Relaxed structures: Fm-3m Ag(110) on F-43m CuBr(110)

2 cells of Ag(110) on 1 of CuBr(110), with [001] along [1-10]; the film is strained by −2.6% and −2.6% in the plane and +3.1% along its normal. The learned potential PET-MAD placed the film on the substrate, for up to three pairs of terminations. DFT then relaxed up to 6 Å on each side of the interface, with the rest of the substrate held and the rest of the film rigid, and the same atoms of each slab alone.

The interface (Ag16Br12Cu12), relaxed in r2SCAN+rVV10:
40
Lattice="3.9765 0 0 0 5.6236 0 0 0 48" pbc="T T F"
Br 0.022 3.847 7.056
Cu 2.013 3.304 8.321
Cu 0.018 5.019 9.099
Br 2.004 1.003 9.2
Cu 1.993 2.685 10.88
Br 0.005 4.041 11.303
Cu 0 0 13.134
Br 1.988 1.406 13.134
Cu 1.988 2.812 15.122
Br 0 4.218 15.122
Cu 0 0 17.11
Br 1.988 1.406 17.11
Cu 1.988 2.812 19.098
Br 0 4.218 19.098
Cu 0 0 21.087
Br 1.988 1.406 21.087
Cu 1.988 2.812 23.075
Br 0 4.218 23.075
Br 1.957 1.401 25.037
Cu 3.95 0.021 25.06
Br 3.83 4.146 26.992
Cu 1.87 2.818 27.162
Br 1.49 1.046 28.671
Cu 0.913 3.987 29.391
Ag 2.918 2.556 30.596
Ag 2.931 5.327 30.664
Ag 0.914 1.13 32.111
Ag 0.908 3.93 32.072
Ag 2.901 2.527 33.587
Ag 2.901 5.348 33.598
Ag 0.91 1.126 35.084
Ag 0.917 3.936 35.05
Ag 2.899 2.53 36.564
Ag 2.899 5.342 36.564
Ag 0.909 1.126 38.04
Ag 0.909 3.938 38.04
Ag 2.895 2.528 39.563
Ag 2.895 5.34 39.563
Ag 0.904 1.122 40.964
Ag 0.904 3.934 40.964

The strained slab of Fm-3m Ag(110) alone (Ag16), relaxed in r2SCAN+rVV10:
16
Lattice="3.9765 0 0 0 5.6236 0 0 0 24" pbc="T T F"
Ag 2.889 2.534 6.854
Ag 2.889 5.345 6.853
Ag 0.903 1.128 8.255
Ag 0.903 3.939 8.258
Ag 2.893 2.532 9.783
Ag 2.893 5.345 9.782
Ag 0.906 1.127 11.258
Ag 0.906 3.939 11.256
Ag 2.894 2.533 12.747
Ag 2.894 5.345 12.747
Ag 0.904 1.129 14.223
Ag 0.904 3.94 14.223
Ag 2.89 2.531 15.746
Ag 2.89 5.342 15.746
Ag 0.899 1.125 17.147
Ag 0.899 3.936 17.147
